Relaxed crystal structures

Ti15RuN8 (Imm2), relaxed in r2SCAN:
{"group": "Imm2", "cell": {"a": 6.961, "b": 12.063, "c": 6.968}, "sites": [["Ti", "2a", 0, 0, 0], ["Ti", "2a", 0, 0, 0.4096], ["Ti", "2b", 0, 0.5, 0.009], ["Ti", "4d", 0, 0.2464, 0.0015], ["Ti", "4d", 0, 0.2489, 0.4073], ["Ti", "8e", 0.2034, 0.1258, 0.7075], ["Ti", "8e", 0.2031, 0.3756, 0.7], ["Ru", "2b", 0, 0.5, 0.4188], ["N", "2a", 0, 0, 0.707], ["N", "2b", 0, 0.5, 0.7133], ["N", "4d", 0, 0.1247, 0.2071], ["N", "4d", 0, 0.2515, 0.7041], ["N", "4d", 0, 0.3742, 0.1999]]}

AgTi15N8 (Imm2), relaxed in r2SCAN:
{"group": "Imm2", "cell": {"a": 6.921, "b": 12.142, "c": 7.117}, "sites": [["Ag", "2a", 0, 0, 0], ["Ti", "2a", 0, 0, 0.3975], ["Ti", "2b", 0, 0.5, 0.0056], ["Ti", "2b", 0, 0.5, 0.4158], ["Ti", "4d", 0, 0.2518, 0.0139], ["Ti", "4d", 0, 0.2587, 0.4226], ["Ti", "8e", 0.2022, 0.3727, 0.7182], ["Ti", "8e", 0.203, 0.1224, 0.7061], ["N", "2a", 0, 0, 0.6812], ["N", "2b", 0, 0.5, 0.7083], ["N", "4d", 0, 0.134, 0.2322], ["N", "4d", 0, 0.2468, 0.7196], ["N", "4d", 0, 0.3755, 0.2115]]}

Ti15TcN8 (Imm2), relaxed in r2SCAN:
{"group": "Imm2", "cell": {"a": 6.967, "b": 12.071, "c": 6.959}, "sites": [["Ti", "2a", 0, 0, 0], ["Ti", "2a", 0, 0, 0.4078], ["Ti", "2b", 0, 0.5, 0.003], ["Ti", "4d", 0, 0.2485, 0.001], ["Ti", "4d", 0, 0.2491, 0.4069], ["Ti", "8e", 0.2038, 0.1249, 0.7077], ["Ti", "8e", 0.2031, 0.3749, 0.6983], ["Tc", "2b", 0, 0.5, 0.4143], ["N", "2a", 0, 0, 0.705], ["N", "2b", 0, 0.5, 0.7096], ["N", "4d", 0, 0.1248, 0.205], ["N", "4d", 0, 0.2504, 0.7039], ["N", "4d", 0, 0.3743, 0.1996]]}

AgTi15N8 (Cm), no spin, relaxed in r2SCAN:
{"group": "Im", "cell": {"a": 6.95, "b": 12.081, "c": 7.108, "beta": 87.73}, "sites": [["Ag", "2a", 0.0703, 0, -0.0053], ["Ti", "2a", -0.0219, 0, 0.3969], ["Ti", "2a", 0.5168, 0, 0.5062], ["Ti", "2a", 0.485, 0, 0.9157], ["Ti", "4b", 0.021, 0.2512, 0.0148], ["Ti", "4b", -0.0221, 0.2582, 0.4208], ["Ti", "4b", 0.2029, 0.3739, 0.696], ["Ti", "4b", 0.7992, 0.3714, 0.7387], ["Ti", "4b", 0.2033, 0.1235, 0.6833], ["Ti", "4b", 0.7969, 0.1218, 0.7304], ["N", "2a", -0.0065, 0, 0.6843], ["N", "2a", 0.4971, 0, 0.2092], ["N", "4b", -0.0038, 0.1332, 0.2311], ["N", "4b", 0.001, 0.2464, 0.7193], ["N", "4b", 0.0001, 0.3755, 0.2117]]}

ScTi15N8 (Imm2), relaxed in r2SCAN:
{"group": "Imm2", "cell": {"a": 6.973, "b": 12.15, "c": 7.051}, "sites": [["Sc", "2a", 0, 0, 0], ["Ti", "2a", 0, 0, 0.4069], ["Ti", "2b", 0, 0.5, 0.0027], ["Ti", "2b", 0, 0.5, 0.4093], ["Ti", "4d", 0, 0.2513, 0.0055], ["Ti", "4d", 0, 0.2528, 0.4119], ["Ti", "8e", 0.2022, 0.3739, 0.7113], ["Ti", "8e", 0.2031, 0.125, 0.7007], ["N", "2a", 0, 0, 0.6965], ["N", "2b", 0, 0.5, 0.7058], ["N", "4d", 0, 0.1285, 0.2117], ["N", "4d", 0, 0.2496, 0.709], ["N", "4d", 0, 0.3757, 0.2068]]}

Ti15NbN8 (Imm2), relaxed in r2SCAN:
{"group": "Imm2", "cell": {"a": 6.98, "b": 12.113, "c": 7.017}, "sites": [["Ti", "2a", 0, 0, 0], ["Ti", "2a", 0, 0, 0.4063], ["Ti", "2b", 0, 0.5, 0.0004], ["Ti", "4d", 0, 0.2491, 0.0003], ["Ti", "4d", 0, 0.2497, 0.4074], ["Ti", "8e", 0.2027, 0.1246, 0.7021], ["Ti", "8e", 0.2034, 0.3741, 0.7046], ["Nb", "2b", 0, 0.5, 0.4105], ["N", "2a", 0, 0, 0.7027], ["N", "2b", 0, 0.5, 0.7115], ["N", "4d", 0, 0.1248, 0.203], ["N", "4d", 0, 0.2496, 0.7042], ["N", "4d", 0, 0.3726, 0.1986]]}

Ti15ReN8 (Imm2), relaxed in r2SCAN:
{"group": "Imm2", "cell": {"a": 6.971, "b": 12.063, "c": 6.955}, "sites": [["Ti", "2a", 0, 0, 0], ["Ti", "2a", 0, 0, 0.407], ["Ti", "2b", 0, 0.5, 0.4078], ["Ti", "4d", 0, 0.2497, 0.4058], ["Ti", "4d", 0, 0.2496, 0.9998], ["Ti", "8e", 0.2035, 0.3743, 0.7095], ["Ti", "8e", 0.2038, 0.1244, 0.6992], ["Re", "2b", 0, 0.5, 0.9933], ["N", "2a", 0, 0, 0.7028], ["N", "2b", 0, 0.5, 0.7001], ["N", "4d", 0, 0.125, 0.2024], ["N", "4d", 0, 0.2498, 0.7026], ["N", "4d", 0, 0.3753, 0.2071]]}

Ti15VN8 (Imm2), relaxed in r2SCAN:
{"group": "Imm2", "cell": {"a": 6.98, "b": 12.049, "c": 6.933}, "sites": [["Ti", "2a", 0, 0, 0], ["Ti", "2a", 0, 0, 0.4061], ["Ti", "2b", 0, 0.5, 0.4076], ["Ti", "4d", 0, 0.2501, 0.9996], ["Ti", "4d", 0, 0.2512, 0.4056], ["Ti", "8e", 0.2033, 0.3754, 0.7072], ["Ti", "8e", 0.2042, 0.1245, 0.6999], ["V", "2b", 0, 0.5, 0.0018], ["N", "2a", 0, 0, 0.7029], ["N", "2b", 0, 0.5, 0.7097], ["N", "4d", 0, 0.1254, 0.2026], ["N", "4d", 0, 0.2501, 0.7025], ["N", "4d", 0, 0.3768, 0.2012]]}

CrTi15N8 (Imm2), relaxed in r2SCAN:
{"group": "Imm2", "cell": {"a": 6.974, "b": 12.047, "c": 6.942}, "sites": [["Cr", "2a", 0, 0, 0], ["Ti", "2a", 0, 0, 0.4064], ["Ti", "2b", 0, 0.5, 0.0011], ["Ti", "2b", 0, 0.5, 0.4082], ["Ti", "4d", 0, 0.2501, 0.002], ["Ti", "4d", 0, 0.2504, 0.4074], ["Ti", "8e", 0.2029, 0.1243, 0.7087], ["Ti", "8e", 0.2034, 0.3747, 0.7021], ["N", "2a", 0, 0, 0.7098], ["N", "2b", 0, 0.5, 0.7035], ["N", "4d", 0, 0.123, 0.2031], ["N", "4d", 0, 0.2492, 0.705], ["N", "4d", 0, 0.3748, 0.2036]]}

CrTi15N8 (Imm2), no spin, relaxed in r2SCAN:
{"group": "Imm2", "cell": {"a": 6.975, "b": 12.033, "c": 6.907}, "sites": [["Cr", "2a", 0, 0, 0.0034], ["Ti", "2a", 0, 0, 0.4088], ["Ti", "2b", 0, 0.5, 0.0014], ["Ti", "2b", 0, 0.5, 0.4076], ["Ti", "4d", 0, 0.2504, 0.0018], ["Ti", "4d", 0, 0.2488, 0.4068], ["Ti", "8e", 0.2029, 0.1242, 0.7117], ["Ti", "8e", 0.2045, 0.3756, 0.6995], ["N", "2a", 0, 0, 0.7144], ["N", "2b", 0, 0.5, 0.7038], ["N", "4d", 0, 0.1225, 0.2023], ["N", "4d", 0, 0.2496, 0.7044], ["N", "4d", 0, 0.3746, 0.2038]]}
